Relaxed crystal structures

Mg2NbN3 (C2/m), relaxed in PBEsol:
{"group": "C2/m", "cell": {"a": 5.34, "b": 9.237, "c": 5.333, "beta": 109.64}, "sites": [["Nb", "4g", 0, 0.1681, 0], ["Mg", "2b", 0, 0.5, 0], ["Mg", "2c", 0, 0, 0.5], ["Mg", "4h", 0, 0.6633, 0.5], ["N", "4i", 0.2322, 0, 0.2382], ["N", "8j", 0.2515, 0.3263, 0.2333]]}
